Relaxed structures: I41/amd Sn(101) on Fm-3m PrH2(111)

4 cells of Sn(101) on 6 of PrH2(111), with [10-1] along [1-21]; the film is strained by +2.1% and +0.7% in the plane and −1.1% along its normal. The learned potential PET-MAD placed the film on the substrate, for up to three pairs of terminations. DFT then relaxed up to 6 Å on each side of the interface, with the rest of the substrate held and the rest of the film rigid, and the same atoms of each slab alone.

The interface (H48Pr24Sn40), relaxed in r2SCAN+rVV10:
112
Lattice="0 6.787 0 -11.7554 0 0 0 0 38.4" pbc="T T F"
H -7.841 2.262 6.953
H -3.923 2.262 6.953
H -0.004 2.262 6.953
H -9.8 5.655 6.953
H -5.882 5.655 6.953
H -1.964 5.655 6.953
Pr -9.799 3.391 7.896
Pr -5.88 3.391 7.896
Pr -1.962 3.391 7.896
Pr -7.84 6.784 7.896
Pr -3.921 6.784 7.896
Pr -0.003 6.784 7.896
H -9.805 1.128 8.67
H -5.887 1.128 8.67
H -1.968 1.128 8.67
H -7.846 4.521 8.67
H -3.927 4.521 8.67
H -0.009 4.521 8.67
H -7.838 0.001 10.237
H -3.919 0.001 10.237
H -0.001 0.001 10.237
H -9.797 3.395 10.237
H -5.879 3.395 10.237
H -1.96 3.395 10.237
Pr -9.796 1.13 11.118
Pr -5.877 1.13 11.118
Pr -1.959 1.13 11.118
Pr -7.836 4.524 11.118
Pr -3.918 4.524 11.118
Pr 0.001 4.524 11.118
H -7.837 2.262 11.975
H -3.918 2.262 11.975
H 0 2.262 11.975
H -9.796 5.656 11.975
H -5.878 5.656 11.975
H -1.959 5.656 11.975
H -9.802 1.136 13.54
H -5.87 1.127 13.54
H -1.951 1.152 13.518
H -7.841 4.52 13.539
H -3.908 4.53 13.539
H -0.004 4.545 13.519
Pr -11.749 2.289 14.285
Pr -7.833 2.259 14.289
Pr -3.915 2.268 14.295
Pr -9.796 5.661 14.295
Pr -5.877 5.652 14.289
Pr -1.962 5.684 14.284
H -11.726 0.04 15.108
H -1.983 3.436 15.107
H -9.771 3.388 15.172
H -5.872 3.385 15.196
H -7.837 6.778 15.194
H -3.939 6.782 15.171
H -1.97 1.171 16.617
H -11.734 4.563 16.633
H -7.861 2.237 16.709
H -11.681 2.255 16.732
H -3.935 2.327 16.733
H -5.841 5.636 16.71
H -2.023 5.648 16.73
H -9.774 5.721 16.733
H -5.871 1.132 17.318
H -7.833 4.524 17.276
Pr -0.058 0.048 17.47
H -9.79 1.124 17.535
Pr -1.893 3.441 17.469
H -3.917 4.518 17.533
Pr -3.913 0.006 17.572
Pr -9.79 3.398 17.573
Pr -5.905 3.387 17.612
Pr -7.802 6.778 17.608
Sn -2.331 1.618 20.042
Sn -11.346 5.023 20.048
Sn -8.23 1.995 20.205
Sn -5.448 5.391 20.209
Sn -5.301 1.567 20.441
Sn -8.375 4.952 20.435
Sn -11.159 1.478 20.493
Sn -2.52 4.87 20.492
Sn -8.318 0.187 22.676
Sn -2.414 0.277 22.653
Sn -5.359 3.586 22.681
Sn -11.264 3.671 22.655
Sn -8.319 3.275 23.135
Sn -5.358 6.672 23.135
Sn -2.424 3.305 23.169
Sn -11.253 6.699 23.167
Sn -11.246 1.965 25.323
Sn -5.369 1.965 25.323
Sn -8.307 5.359 25.323
Sn -2.43 5.359 25.323
Sn -8.309 1.554 26.007
Sn -2.432 1.554 26.007
Sn -11.248 4.948 26.007
Sn -5.37 4.948 26.007
Sn -11.247 0.349 28.207
Sn -5.37 0.349 28.207
Sn -8.308 3.743 28.207
Sn -2.431 3.743 28.207
Sn -11.248 3.377 28.709
Sn -5.37 3.377 28.709
Sn -8.309 6.771 28.709
Sn -2.431 6.771 28.709
Sn -8.301 2.168 30.863
Sn -2.424 2.168 30.863
Sn -11.24 5.561 30.863
Sn -5.362 5.561 30.863
Sn -11.242 1.703 31.272
Sn -5.365 1.703 31.272
Sn -8.304 5.097 31.272
Sn -2.426 5.097 31.272

The strained slab of I41/amd Sn(101) alone (Sn40), relaxed in r2SCAN+rVV10:
40
Lattice="0 6.787 0 -11.7554 0 0 0 0 25.6" pbc="T T F"
Sn -8.306 1.947 7.312
Sn -2.429 1.947 7.311
Sn -11.245 5.34 7.312
Sn -5.367 5.34 7.312
Sn -11.245 1.477 7.601
Sn -5.368 1.476 7.601
Sn -8.307 4.87 7.601
Sn -2.429 4.87 7.6
Sn -8.309 0.169 9.784
Sn -2.431 0.169 9.783
Sn -11.248 3.563 9.784
Sn -5.37 3.562 9.784
Sn -8.309 3.239 10.265
Sn -2.431 3.24 10.265
Sn -11.248 6.633 10.265
Sn -5.37 6.633 10.265
Sn -11.253 2.016 12.455
Sn -5.375 2.016 12.455
Sn -8.314 5.41 12.455
Sn -2.436 5.41 12.455
Sn -8.316 1.606 13.139
Sn -2.438 1.606 13.139
Sn -11.255 4.999 13.139
Sn -5.377 4.999 13.139
Sn -11.254 0.401 15.339
Sn -5.376 0.401 15.339
Sn -8.315 3.794 15.339
Sn -2.437 3.794 15.339
Sn -8.316 0.035 15.84
Sn -2.438 0.035 15.84
Sn -11.254 3.428 15.84
Sn -5.377 3.428 15.84
Sn -8.308 2.219 17.995
Sn -2.43 2.219 17.995
Sn -11.246 5.612 17.995
Sn -5.369 5.612 17.995
Sn -11.249 1.754 18.403
Sn -5.371 1.754 18.403
Sn -8.31 5.148 18.403
Sn -2.432 5.148 18.403
